Relaxed structures: I41/a ZrGeO4(001) on P42/mnm SnO2(100)

2 cells of ZrGeO4(001) on 3 of SnO2(100), with [100] along [010]; the film is strained by −1.3% and −2.4% in the plane and +1.7% along its normal. The learned potential PET-MAD placed the film on the substrate, for up to three pairs of terminations. DFT then relaxed up to 6 Å on each side of the interface, with the rest of the substrate held and the rest of the film rigid, and the same atoms of each slab alone.

The interface (14 Ge, 104 O, 24 Sn and 14 Zr atoms), relaxed in r2SCAN+rVV10:
156
Lattice="0 4.7519 0 -9.6145 0 0 0 0 51.2" pbc="T T F"
O -6.41 1.725 6.658
O -3.206 1.725 6.658
O -0.001 1.725 6.658
Sn -8.013 2.321 7.693
Sn -4.808 2.321 7.693
Sn -1.603 2.321 7.693
O -6.41 3.425 8.552
O -3.205 3.425 8.552
O 0 3.425 8.552
O -8.013 0.973 9.21
O -4.809 0.973 9.21
O -1.604 0.973 9.21
Sn -6.411 0.005 10.094
Sn -3.206 0.005 10.094
Sn -0.001 0.005 10.094
O -8.013 3.822 11.002
O -4.809 3.822 11.002
O -1.604 3.822 11.002
O -6.41 1.451 11.554
O -3.205 1.451 11.554
O 0 1.451 11.554
Sn -8.012 2.376 12.466
Sn -4.807 2.376 12.466
Sn -1.602 2.376 12.466
O -6.41 3.3 13.39
O -3.205 3.3 13.39
O 0 3.3 13.39
O -8.012 0.923 13.919
O -4.807 0.923 13.919
O -1.602 0.923 13.919
Sn -6.41 0 14.842
Sn -3.205 0 14.842
Sn 0 0 14.842
O -8.012 3.828 15.766
O -4.807 3.828 15.766
O -1.602 3.828 15.766
O -6.41 1.452 16.295
O -3.205 1.452 16.295
O 0 1.452 16.295
Sn -8.012 2.376 17.218
Sn -4.807 2.376 17.218
Sn -1.602 2.376 17.218
O -6.41 3.3 18.142
O -3.205 3.3 18.142
O 0 3.3 18.142
O -8.012 0.923 18.671
O -4.807 0.923 18.671
O -1.602 0.923 18.671
Sn -6.41 0 19.594
Sn -3.205 0 19.594
Sn 0 0 19.594
O -8.002 3.804 20.455
O -4.791 3.813 20.499
O -1.629 3.798 20.489
O -6.394 1.422 21.089
O -3.209 1.44 21.087
O -0.004 1.387 21.1
Sn -7.987 2.422 21.931
Sn -1.63 2.349 21.98
Sn -4.787 2.405 22.006
O -0.038 3.405 22.625
O -6.363 3.424 22.785
O -3.19 3.349 22.975
O -4.762 1.054 23.542
O -8.055 1.16 23.508
O -1.614 1.01 23.615
Sn -9.584 4.64 24.163
Sn -6.474 0.099 24.295
Sn -3.167 4.665 24.574
O -8.007 3.713 24.854
O -1.387 3.67 25.229
O -4.974 4.303 25.475
O -2.582 0.353 26.595
O -6.966 0.519 26.558
O -9.289 2.437 26.646
O -4.277 2.556 26.738
Zr -1.004 3.728 27.42
Ge -8.148 1.435 27.486
Zr -5.676 3.826 27.505
Ge -3.405 1.442 27.683
O -9.368 0.394 28.256
O -2.054 2.266 28.426
O -6.954 2.4 28.367
O -4.636 0.521 28.512
O -9.447 2.876 29.326
O -2.113 4.643 29.293
O -6.911 4.695 29.307
O -4.611 2.923 29.357
Ge -8.169 3.777 30.125
Zr -5.781 1.418 30.239
Zr -0.953 1.399 30.215
Ge -3.353 3.799 30.223
O -9.004 0.283 31.048
O -4.197 0.3 31.118
O -7.335 2.546 31.08
O -2.515 2.522 31.095
O -6.593 0.295 32.011
O -1.786 0.295 32.011
O -4.938 2.522 32.01
O -0.131 2.522 32.01
Zr -8.171 1.407 32.886
Zr -3.364 1.407 32.886
Ge -5.767 3.783 32.907
Ge -0.96 3.783 32.907
O -7.048 2.951 33.779
O -2.241 2.951 33.779
O -9.293 4.614 33.78
O -4.486 4.614 33.78
O -7.047 0.575 34.691
O -2.24 0.575 34.691
O -9.295 2.238 34.691
O -4.487 2.238 34.691
Ge -5.767 1.406 35.566
Ge -0.96 1.406 35.566
Zr -8.171 3.782 35.585
Zr -3.363 3.782 35.585
O -4.937 0.145 36.461
O -0.13 0.145 36.461
O -6.594 2.67 36.461
O -1.787 2.67 36.461
O -7.341 0.146 37.377
O -2.534 0.146 37.377
O -8.997 2.671 37.378
O -4.19 2.671 37.378
Ge -8.171 1.407 38.274
Ge -3.364 1.407 38.274
Zr -5.767 3.783 38.254
Zr -0.96 3.783 38.254
O -9.452 0.575 39.146
O -4.644 0.575 39.146
O -6.889 2.238 39.147
O -2.082 2.238 39.147
O -9.456 2.95 40.072
O -4.648 2.95 40.072
O -6.886 4.616 40.071
O -2.078 4.616 40.071
Ge -8.171 3.782 40.935
Ge -3.363 3.782 40.935
Zr -5.767 1.405 40.956
Zr -0.96 1.405 40.956
O -9.007 0.315 41.789
O -4.199 0.315 41.789
O -7.334 2.498 41.788
O -2.526 2.498 41.788
O -6.638 0.243 42.814
O -1.831 0.243 42.814
O -4.895 2.571 42.815
O -0.088 2.571 42.815
Zr -8.171 1.406 43.549
Zr -3.364 1.406 43.549
Ge -5.768 3.782 43.782
Ge -0.961 3.782 43.782
O -9.355 0.056 44.542
O -4.548 0.056 44.542
O -6.988 2.758 44.542
O -2.181 2.758 44.542

The strained slab of I41/a ZrGeO4(001) alone (14 Ge, 56 O and 14 Zr atoms), relaxed in r2SCAN+rVV10:
84
Lattice="0 4.7519 0 -9.6145 0 0 0 0 32" pbc="T T F"
O -7.131 0.2 7.032
O -2.324 0.2 7.032
O -9.199 2.62 7.032
O -4.392 2.62 7.032
Ge -8.165 1.41 7.794
Ge -3.358 1.41 7.794
Zr -5.761 3.786 8.011
Zr -0.954 3.786 8.011
O -9.381 0.542 8.762
O -4.574 0.542 8.762
O -6.949 2.278 8.763
O -2.142 2.278 8.763
O -9.469 2.954 9.784
O -4.661 2.954 9.784
O -6.862 4.617 9.784
O -2.055 4.617 9.784
Zr -5.763 1.41 10.634
Zr -0.955 1.41 10.634
Ge -8.166 3.786 10.619
Ge -3.359 3.786 10.619
O -8.999 0.306 11.503
O -4.192 0.306 11.503
O -7.332 2.515 11.503
O -2.525 2.515 11.503
O -6.59 0.297 12.434
O -1.782 0.297 12.434
O -4.934 2.524 12.434
O -0.127 2.524 12.434
Zr -8.167 1.41 13.31
Zr -3.36 1.41 13.31
Ge -5.764 3.785 13.331
Ge -0.956 3.785 13.331
O -7.044 2.953 14.203
O -2.237 2.953 14.203
O -9.289 4.617 14.204
O -4.482 4.617 14.204
O -7.043 0.577 15.115
O -2.236 0.577 15.115
O -9.291 2.241 15.114
O -4.484 2.241 15.114
Ge -5.763 1.409 15.989
Ge -0.956 1.409 15.989
Zr -8.167 3.785 16.009
Zr -3.36 3.785 16.009
O -4.933 0.147 16.885
O -0.126 0.147 16.885
O -6.591 2.672 16.884
O -1.783 2.672 16.884
O -7.338 0.148 17.801
O -2.53 0.148 17.801
O -8.993 2.673 17.802
O -4.186 2.673 17.802
Ge -8.167 1.409 18.698
Ge -3.36 1.409 18.698
Zr -5.764 3.785 18.677
Zr -0.956 3.785 18.677
O -9.448 0.577 19.57
O -4.64 0.577 19.57
O -6.886 2.241 19.571
O -2.078 2.241 19.571
O -9.452 2.952 20.495
O -4.645 2.952 20.495
O -6.882 4.618 20.495
O -2.075 4.618 20.495
Zr -5.764 1.408 21.38
Zr -0.956 1.408 21.38
Ge -8.167 3.784 21.358
Ge -3.359 3.784 21.358
O -9.003 0.318 22.212
O -4.196 0.318 22.212
O -7.33 2.5 22.212
O -2.523 2.5 22.212
O -6.634 0.245 23.238
O -1.827 0.245 23.238
O -4.891 2.574 23.238
O -0.084 2.574 23.238
Zr -8.167 1.408 23.973
Zr -3.36 1.408 23.973
Ge -5.764 3.784 24.205
Ge -0.957 3.784 24.205
O -9.351 0.058 24.966
O -4.544 0.058 24.966
O -6.985 2.76 24.965
O -2.177 2.76 24.965
